Relaxed surfaces of N3Nb4Au2 (R-3m)

Miller indices refer to the conventional cell with roughly a = 3.0 Å, c = 46.3 Å. A slab's termination, or an adsorbate's site, needn't be the most stable one. Unless it was free, the lattice is the bulk crystal's, which may come from another functional.

A (0001) slab (2 Au, 3 N and 4 Nb atoms), relaxed in RPBE:
9
Lattice="2.9851 0 0 -1.4926 2.5852 0 0 0 28.1035" pbc="T T F"
Au 0 0 7.399
Nb 1.493 0.862 9.764
N 0 1.723 11.23
Nb 1.493 0.862 12.647
N 0 1.723 14.052
Nb 0 0 15.456
N 0 1.723 16.874
Nb 0 0 18.339
Au 1.493 0.862 20.704

A (0001) slab with H added as an adsorbate (14 Au, 1 H, 21 N and 28 Nb atoms), relaxed in RPBE with the first 35 atoms held:
64
Lattice="-1.4926 7.7556 0 -7.4628 2.5852 0 0 0 28.1035" pbc="T T F"
Au 0 0 6.149
Au -4.478 2.585 6.149
Au -1.493 2.585 6.149
Au -5.97 5.17 6.149
Au -2.985 5.17 6.149
Au -7.463 7.756 6.149
Au -4.478 7.756 6.149
Nb -1.493 0.862 8.514
Nb -5.97 3.447 8.514
Nb -2.985 3.447 8.514
Nb -7.463 6.032 8.514
Nb -4.478 6.032 8.514
Nb -1.493 6.032 8.514
Nb -5.97 8.617 8.514
N -2.985 1.723 9.98
N -7.463 4.309 9.98
N -4.478 4.309 9.98
N -1.493 4.309 9.98
N -5.97 6.894 9.98
N -2.985 6.894 9.98
N -7.463 9.479 9.98
Nb -1.493 0.862 11.397
Nb -5.97 3.447 11.397
Nb -2.985 3.447 11.397
Nb -7.463 6.032 11.397
Nb -4.478 6.032 11.397
Nb -1.493 6.032 11.397
Nb -5.97 8.617 11.397
N -2.985 1.723 12.802
N -7.463 4.309 12.802
N -4.478 4.309 12.802
N -1.493 4.309 12.802
N -5.97 6.894 12.802
N -2.985 6.894 12.802
N -7.463 9.479 12.802
Nb -4.476 2.584 14.203
Nb -1.491 2.585 14.208
Nb -5.97 5.173 14.203
Nb -2.986 5.169 14.208
Nb -7.463 7.757 14.208
Nb -4.478 7.755 14.206
Nb -1.495 7.755 14.203
N -2.979 1.721 15.621
N -7.459 4.305 15.624
N -4.483 4.307 15.623
N -1.492 4.309 15.628
N -5.971 6.9 15.621
N -2.991 6.889 15.62
N -7.462 9.484 15.624
Nb -7.445 2.587 17.068
Nb -4.49 2.602 17.069
Nb -1.513 2.588 17.103
Nb -5.977 5.149 17.069
Nb -2.971 5.188 17.102
Nb -7.454 7.736 17.103
Nb -4.477 7.756 17.101
Au -1.483 0.853 19.437
Au -2.979 3.448 19.444
Au -7.457 6.033 19.442
Au -4.488 6.032 19.436
Au -1.492 6.032 19.443
Au -5.958 8.628 19.437
Au -5.965 3.446 19.571
H -5.967 3.452 21.215

A (0001) slab with H added as an adsorbate (14 Au, 1 H, 21 N and 28 Nb atoms), relaxed in RPBE with the first 35 atoms held:
64
Lattice="-1.4926 7.7556 0 -7.4628 2.5852 0 0 0 28.1035" pbc="T T F"
Au 0 0 6.149
Au -4.478 2.585 6.149
Au -1.493 2.585 6.149
Au -5.97 5.17 6.149
Au -2.985 5.17 6.149
Au -7.463 7.756 6.149
Au -4.478 7.756 6.149
Nb -1.493 0.862 8.514
Nb -5.97 3.447 8.514
Nb -2.985 3.447 8.514
Nb -7.463 6.032 8.514
Nb -4.478 6.032 8.514
Nb -1.493 6.032 8.514
Nb -5.97 8.617 8.514
N -2.985 1.723 9.98
N -7.463 4.309 9.98
N -4.478 4.309 9.98
N -1.493 4.309 9.98
N -5.97 6.894 9.98
N -2.985 6.894 9.98
N -7.463 9.479 9.98
Nb -1.493 0.862 11.397
Nb -5.97 3.447 11.397
Nb -2.985 3.447 11.397
Nb -7.463 6.032 11.397
Nb -4.478 6.032 11.397
Nb -1.493 6.032 11.397
Nb -5.97 8.617 11.397
N -2.985 1.723 12.802
N -7.463 4.309 12.802
N -4.478 4.309 12.802
N -1.493 4.309 12.802
N -5.97 6.894 12.802
N -2.985 6.894 12.802
N -7.463 9.479 12.802
Nb -7.462 2.585 14.204
Nb -4.477 2.585 14.21
Nb -1.492 2.588 14.205
Nb -5.972 5.17 14.206
Nb -2.986 5.171 14.204
Nb -7.46 7.755 14.206
Nb -4.477 7.755 14.203
N -2.983 1.722 15.621
N -7.47 4.306 15.624
N -4.48 4.309 15.625
N -1.491 4.318 15.618
N -5.965 6.888 15.621
N -2.985 6.893 15.629
N -7.465 9.478 15.626
Nb -7.458 2.595 17.071
Nb -4.473 2.59 17.115
Nb -1.502 2.558 17.093
Nb -2.962 5.15 17.076
Nb -5.951 5.185 17.094
Nb -7.491 7.763 17.09
Nb -4.491 7.769 17.072
Au -5.922 3.466 19.438
Au -4.507 6.016 19.41
Au -1.445 0.839 19.502
Au -2.96 3.42 19.474
Au -7.491 6.064 19.457
Au -1.506 6.089 19.5
Au -5.964 8.609 19.453
H -2.296 7.292 20.694

A (0001) slab with H added as an adsorbate (14 Au, 1 H, 21 N and 28 Nb atoms), relaxed in RPBE with the first 35 atoms held:
64
Lattice="-1.4926 7.7556 0 -7.4628 2.5852 0 0 0 28.1035" pbc="T T F"
Au 0 0 6.149
Au -4.478 2.585 6.149
Au -1.493 2.585 6.149
Au -5.97 5.17 6.149
Au -2.985 5.17 6.149
Au -7.463 7.756 6.149
Au -4.478 7.756 6.149
Nb -1.493 0.862 8.514
Nb -5.97 3.447 8.514
Nb -2.985 3.447 8.514
Nb -7.463 6.032 8.514
Nb -4.478 6.032 8.514
Nb -1.493 6.032 8.514
Nb -5.97 8.617 8.514
N -2.985 1.723 9.98
N -7.463 4.309 9.98
N -4.478 4.309 9.98
N -1.493 4.309 9.98
N -5.97 6.894 9.98
N -2.985 6.894 9.98
N -7.463 9.479 9.98
Nb -1.493 0.862 11.397
Nb -5.97 3.447 11.397
Nb -2.985 3.447 11.397
Nb -7.463 6.032 11.397
Nb -4.478 6.032 11.397
Nb -1.493 6.032 11.397
Nb -5.97 8.617 11.397
N -2.985 1.723 12.802
N -7.463 4.309 12.802
N -4.478 4.309 12.802
N -1.493 4.309 12.802
N -5.97 6.894 12.802
N -2.985 6.894 12.802
N -7.463 9.479 12.802
Nb 0 0 14.206
Nb -4.477 2.584 14.207
Nb -1.492 2.586 14.207
Nb -5.971 5.172 14.205
Nb -2.986 5.17 14.207
Nb -7.461 7.756 14.205
Nb -4.478 7.754 14.205
N -2.983 1.72 15.621
N -7.465 4.308 15.626
N -4.481 4.309 15.621
N -1.491 4.312 15.621
N -5.97 6.894 15.625
N -2.984 6.892 15.626
N -7.462 9.481 15.626
Nb 0 0 17.076
Nb -4.481 2.607 17.093
Nb -1.509 2.572 17.093
Nb -5.956 5.162 17.086
Nb -2.965 5.163 17.093
Nb -7.477 7.748 17.086
Nb -4.477 7.772 17.086
Au -4.504 5.998 19.443
Au -7.479 6.072 19.443
Au -5.927 8.611 19.443
Au -1.466 0.857 19.492
Au -5.988 3.426 19.492
Au -2.985 3.447 19.485
Au -1.502 6.058 19.492
H 0 0 20.538

A (0001) slab with H added as an adsorbate (14 Au, 1 H, 21 N and 28 Nb atoms), relaxed in RPBE with the first 35 atoms held:
64
Lattice="-1.4926 7.7556 0 -7.4628 2.5852 0 0 0 28.1035" pbc="T T F"
Au 0 0 6.149
Au -4.478 2.585 6.149
Au -1.493 2.585 6.149
Au -5.97 5.17 6.149
Au -2.985 5.17 6.149
Au -7.463 7.756 6.149
Au -4.478 7.756 6.149
Nb -1.493 0.862 8.514
Nb -5.97 3.447 8.514
Nb -2.985 3.447 8.514
Nb -7.463 6.032 8.514
Nb -4.478 6.032 8.514
Nb -1.493 6.032 8.514
Nb -5.97 8.617 8.514
N -2.985 1.723 9.98
N -7.463 4.309 9.98
N -4.478 4.309 9.98
N -1.493 4.309 9.98
N -5.97 6.894 9.98
N -2.985 6.894 9.98
N -7.463 9.479 9.98
Nb -1.493 0.862 11.397
Nb -5.97 3.447 11.397
Nb -2.985 3.447 11.397
Nb -7.463 6.032 11.397
Nb -4.478 6.032 11.397
Nb -1.493 6.032 11.397
Nb -5.97 8.617 11.397
N -2.985 1.723 12.802
N -7.463 4.309 12.802
N -4.478 4.309 12.802
N -1.493 4.309 12.802
N -5.97 6.894 12.802
N -2.985 6.894 12.802
N -7.463 9.479 12.802
Nb -4.479 2.586 14.2
Nb -1.491 2.586 14.2
Nb -5.97 5.17 14.206
Nb -2.984 5.171 14.21
Nb -7.464 7.756 14.21
Nb -4.478 7.754 14.2
Nb -1.492 7.754 14.21
N -2.985 1.723 15.597
N -7.461 4.31 15.627
N -4.48 4.309 15.627
N -1.488 4.31 15.63
N -5.97 6.892 15.627
N -2.987 6.889 15.63
N -7.466 9.483 15.63
Nb -0.008 0.01 17.105
Nb -4.485 2.583 17.071
Nb -1.491 2.593 17.071
Nb -5.97 5.17 17.095
Nb -2.99 5.158 17.105
Nb -7.45 7.757 17.105
Nb -4.472 7.75 17.071
H -2.985 1.723 18.006
Au -5.891 3.441 19.468
Au -7.507 5.966 19.468
Au -1.493 6.032 19.451
Au -4.512 6.104 19.468
Au -1.387 0.814 19.553
Au -2.997 3.562 19.553
Au -6.064 8.55 19.553

A (0001) slab with OH added as an adsorbate (14 Au, 1 H, 21 N, 28 Nb and 1 O atoms), relaxed in RPBE with the first 35 atoms held:
65
Lattice="-1.4926 7.7556 0 -7.4628 2.5852 0 0 0 28.1035" pbc="T T F"
Au 0 0 6.149
Au -4.478 2.585 6.149
Au -1.493 2.585 6.149
Au -5.97 5.17 6.149
Au -2.985 5.17 6.149
Au -7.463 7.756 6.149
Au -4.478 7.756 6.149
Nb -1.493 0.862 8.514
Nb -5.97 3.447 8.514
Nb -2.985 3.447 8.514
Nb -7.463 6.032 8.514
Nb -4.478 6.032 8.514
Nb -1.493 6.032 8.514
Nb -5.97 8.617 8.514
N -2.985 1.723 9.98
N -7.463 4.309 9.98
N -4.478 4.309 9.98
N -1.493 4.309 9.98
N -5.97 6.894 9.98
N -2.985 6.894 9.98
N -7.463 9.479 9.98
Nb -1.493 0.862 11.397
Nb -5.97 3.447 11.397
Nb -2.985 3.447 11.397
Nb -7.463 6.032 11.397
Nb -4.478 6.032 11.397
Nb -1.493 6.032 11.397
Nb -5.97 8.617 11.397
N -2.985 1.723 12.802
N -7.463 4.309 12.802
N -4.478 4.309 12.802
N -1.493 4.309 12.802
N -5.97 6.894 12.802
N -2.985 6.894 12.802
N -7.463 9.479 12.802
Nb 0 0 14.204
Nb -4.475 2.583 14.208
Nb -1.492 2.586 14.205
Nb -5.971 5.17 14.204
Nb -2.986 5.171 14.206
Nb -7.462 7.757 14.204
Nb -4.479 7.754 14.208
N -2.981 1.718 15.625
N -7.464 4.309 15.63
N -4.478 4.308 15.62
N -1.491 4.311 15.62
N -5.975 6.893 15.62
N -2.987 6.895 15.627
N -7.462 9.482 15.624
Nb -4.516 2.614 17.109
Nb -1.514 2.583 17.081
Nb -5.946 5.171 17.08
Nb -2.978 5.16 17.105
Nb -7.459 7.733 17.086
Nb -4.454 7.779 17.101
Nb -8.954 10.339 17.07
Au -4.48 6.026 19.441
Au -1.505 5.974 19.409
Au -7.447 6.074 19.392
Au -1.472 0.849 19.459
Au -5.999 3.422 19.462
Au -2.999 3.43 19.456
Au -5.956 8.624 19.453
O -7.477 3.392 21.308
H -7.479 4.245 21.777

A (0001) slab with OH added as an adsorbate (14 Au, 1 H, 21 N, 28 Nb and 1 O atoms), relaxed in RPBE with the first 35 atoms held:
65
Lattice="-1.4926 7.7556 0 -7.4628 2.5852 0 0 0 28.1035" pbc="T T F"
Au 0 0 6.149
Au -4.478 2.585 6.149
Au -1.493 2.585 6.149
Au -5.97 5.17 6.149
Au -2.985 5.17 6.149
Au -7.463 7.756 6.149
Au -4.478 7.756 6.149
Nb -1.493 0.862 8.514
Nb -5.97 3.447 8.514
Nb -2.985 3.447 8.514
Nb -7.463 6.032 8.514
Nb -4.478 6.032 8.514
Nb -1.493 6.032 8.514
Nb -5.97 8.617 8.514
N -2.985 1.723 9.98
N -7.463 4.309 9.98
N -4.478 4.309 9.98
N -1.493 4.309 9.98
N -5.97 6.894 9.98
N -2.985 6.894 9.98
N -7.463 9.479 9.98
Nb -1.493 0.862 11.397
Nb -5.97 3.447 11.397
Nb -2.985 3.447 11.397
Nb -7.463 6.032 11.397
Nb -4.478 6.032 11.397
Nb -1.493 6.032 11.397
Nb -5.97 8.617 11.397
N -2.985 1.723 12.802
N -7.463 4.309 12.802
N -4.478 4.309 12.802
N -1.493 4.309 12.802
N -5.97 6.894 12.802
N -2.985 6.894 12.802
N -7.463 9.479 12.802
Nb 0 0 14.203
Nb -4.476 2.584 14.208
Nb -1.492 2.586 14.203
Nb -5.97 5.17 14.203
Nb -2.985 5.171 14.209
Nb -7.463 7.758 14.207
Nb -4.48 7.755 14.208
N -2.981 1.719 15.622
N -7.463 4.309 15.625
N -4.477 4.306 15.626
N -1.49 4.312 15.625
N -5.977 6.893 15.621
N -2.988 6.895 15.626
N -7.46 9.485 15.622
Nb -4.506 2.598 17.106
Nb -1.502 2.585 17.068
Nb -5.968 5.181 17.068
Nb -2.986 5.171 17.112
Nb -7.459 7.728 17.105
Nb -4.453 7.774 17.106
Nb -8.949 10.335 17.068
Au -1.538 0.843 19.423
Au -5.928 3.416 19.421
Au -2.975 3.455 19.44
Au -4.478 6.02 19.44
Au -1.504 6.039 19.438
Au -7.458 6.088 19.42
Au -5.97 8.618 19.474
O -7.469 4.307 21.08
H -7.48 4.297 22.054

A (0001) slab with OH added as an adsorbate (14 Au, 1 H, 21 N, 28 Nb and 1 O atoms), relaxed in RPBE with the first 35 atoms held:
65
Lattice="-1.4926 7.7556 0 -7.4628 2.5852 0 0 0 28.1035" pbc="T T F"
Au 0 0 6.149
Au -4.478 2.585 6.149
Au -1.493 2.585 6.149
Au -5.97 5.17 6.149
Au -2.985 5.17 6.149
Au -7.463 7.756 6.149
Au -4.478 7.756 6.149
Nb -1.493 0.862 8.514
Nb -5.97 3.447 8.514
Nb -2.985 3.447 8.514
Nb -7.463 6.032 8.514
Nb -4.478 6.032 8.514
Nb -1.493 6.032 8.514
Nb -5.97 8.617 8.514
N -2.985 1.723 9.98
N -7.463 4.309 9.98
N -4.478 4.309 9.98
N -1.493 4.309 9.98
N -5.97 6.894 9.98
N -2.985 6.894 9.98
N -7.463 9.479 9.98
Nb -1.493 0.862 11.397
Nb -5.97 3.447 11.397
Nb -2.985 3.447 11.397
Nb -7.463 6.032 11.397
Nb -4.478 6.032 11.397
Nb -1.493 6.032 11.397
Nb -5.97 8.617 11.397
N -2.985 1.723 12.802
N -7.463 4.309 12.802
N -4.478 4.309 12.802
N -1.493 4.309 12.802
N -5.97 6.894 12.802
N -2.985 6.894 12.802
N -7.463 9.479 12.802
Nb -4.476 2.584 14.205
Nb -1.491 2.584 14.206
Nb -5.97 5.172 14.206
Nb -2.987 5.17 14.205
Nb -7.463 7.757 14.205
Nb -4.478 7.755 14.206
Nb -1.495 7.755 14.206
N -2.983 1.72 15.622
N -7.462 4.307 15.626
N -4.479 4.309 15.626
N -1.493 4.308 15.619
N -5.97 6.898 15.621
N -2.99 6.892 15.622
N -7.462 9.481 15.625
Nb -7.432 2.599 17.084
Nb -4.496 2.601 17.079
Nb -1.521 2.599 17.098
Nb -5.972 5.141 17.084
Nb -2.958 5.186 17.096
Nb -7.463 7.729 17.092
Nb -4.481 7.75 17.094
Au -1.51 0.862 19.43
Au -2.981 3.436 19.432
Au -7.467 6.046 19.435
Au -4.48 6.033 19.43
Au -1.51 6.027 19.437
Au -5.961 8.603 19.42
Au -5.999 3.445 19.497
O -5.793 3.245 21.599
H -6.484 3.773 22.034
